Relaxed surfaces of BaIn2Te4 (Cccm)

Miller indices refer to the conventional cell with roughly a = 7.1 Å, b = 12.0 Å, c = 12.1 Å. A slab's termination, or an adsorbate's site, needn't be the most stable one. Unless it was free, the lattice is the bulk crystal's, which may come from another functional.

A (011) slab (6 Ba, 12 In and 24 Te atoms), relaxed in r2SCAN+rVV10:
42
Lattice="7.1768 0 0 0 17.1644 0 0 0 27.4491" pbc="T T F"
Te 2.047 4.842 7.844
Te 5.711 7.915 7.822
Te 1.542 13.424 7.844
Te 5.054 16.497 7.822
In 3.783 6.52 9.278
In 6.982 15.102 9.278
In 0.201 6.272 9.392
In 3.387 14.854 9.392
Ba 3.59 2.105 9.559
Ba 7.175 10.688 9.559
Te 5.446 4.87 10.908
Te 1.935 7.952 10.886
Te 5.319 13.452 10.908
Te 1.654 16.534 10.886
Te 5.355 0.575 12.209
Te 1.928 3.684 12.23
Te 5.41 9.158 12.209
Te 1.66 12.266 12.23
In 7.17 2.219 13.601
In 3.595 10.801 13.601
Ba 3.681 6.42 13.725
Ba 7.084 15.002 13.725
In 3.595 2.038 13.848
In 7.17 10.62 13.848
Te 1.66 0.573 15.219
Te 5.41 3.682 15.24
Te 1.928 9.155 15.219
Te 5.355 12.264 15.24
Te 5.446 7.969 16.541
Te 5.319 16.551 16.541
Te 1.935 4.888 16.563
Te 1.654 13.47 16.563
Ba 7.175 2.152 17.89
Ba 3.59 10.734 17.89
In 0.201 6.567 18.057
In 3.387 15.149 18.057
In 3.783 6.319 18.171
In 6.982 14.902 18.171
Te 5.711 4.924 19.627
Te 2.047 7.997 19.605
Te 5.054 13.506 19.627
Te 1.542 16.579 19.605

A (131) slab (8 Ba, 16 In and 32 Te atoms), relaxed in r2SCAN+rVV10:
56
Lattice="12.3459 0 0 6.0881 12.6817 0 0 0 27.83" pbc="T T F"
Te 15.252 6.14 8.109
Te 12.015 12.529 8.255
In 13.609 8.312 8.371
Ba 6.026 11.702 8.414
Te 7.02 8.332 8.531
Te 1.569 1.978 8.679
Te 10.267 1.942 8.805
Te 11 8.175 8.781
In 4.21 1.865 9.11
Te 5.961 3.998 9.422
Te 15.246 10.339 9.354
In 7.579 1.703 9.552
In 4.457 7.935 9.617
Ba 12.219 4.88 9.771
In 7.65 7.676 11.17
Ba 12.117 10.641 11.261
In 10.558 1.234 11.549
Te 9.113 5.28 11.547
Te 5.896 11.571 11.785
Te 13.256 7.356 12.096
Te 4.184 0.97 12.202
Te 7.909 0.924 12.287
Te 5.051 7.322 12.294
Te 9.118 9.43 12.817
In 1.499 0.851 12.862
Te 12.194 3.104 12.883
Ba 6.095 3.975 12.987
In 10.611 7.054 13.129
In 13.911 6.601 14.701
Ba 6.081 9.68 14.843
Te 12.328 10.551 14.947
In 4.589 0.123 14.968
Te 3.058 4.225 15.013
Te 10.525 0.05 15.543
Te 7.125 6.333 15.536
Te 1.904 0.004 15.628
Te 11.266 6.299 15.734
Te 6.28 2.084 16.045
Te 15.409 8.375 16.283
In 13.964 12.422 16.281
Ba 12.405 3.015 16.569
In 4.527 5.979 16.66
Ba 12.303 8.775 18.059
In 7.719 5.72 18.213
In 16.943 11.953 18.278
Te 6.215 9.657 18.408
Te 9.276 3.316 18.476
In 7.966 11.79 18.72
Te 13.522 5.48 19.049
Te 14.255 11.713 19.025
Te 10.607 11.678 19.151
Te 5.156 5.323 19.299
Ba 6.15 1.953 19.416
In 10.913 5.343 19.459
Te 12.507 1.126 19.575
Te 9.271 7.515 19.721

A (021) slab (4 Ba, 8 In and 16 Te atoms), relaxed in r2SCAN+rVV10 with the first 11 atoms held:
28
Lattice="7.1768 0 0 -3.5884 13.602 0 0 0 27.7863" pbc="T T F"
Te -1.681 11.214 11.764
In 3.576 4.089 12.419
In 0.012 3.969 12.66
Te 1.681 10.445 13.315
Te 1.794 5.98 13.507
Ba 0 13.559 13.893
Te -1.794 7.536 14.279
Te 5.27 3.07 14.472
In 3.6 9.547 15.127
In -0.012 9.427 15.367
Te 1.907 2.301 16.022
Te -2.104 12.939 7.799
Ba -0.044 2.286 8.824
Te 1.637 10.069 8.758
In -0.128 12.085 9.59
In 3.468 11.852 9.931
Te 5.557 4.967 10.466
Te 5.275 0.34 10.715
Ba 0.009 8.15 11.399
Te 1.823 2.076 11.519
Te -1.782 11.399 16.174
Ba 3.555 5.299 16.629
Te 1.803 13.054 16.869
Te 1.933 8.433 17.098
In 0.001 1.346 17.948
In 3.621 1.256 18.112
Te 5.382 3.353 18.815
Te 1.715 0.438 19.889
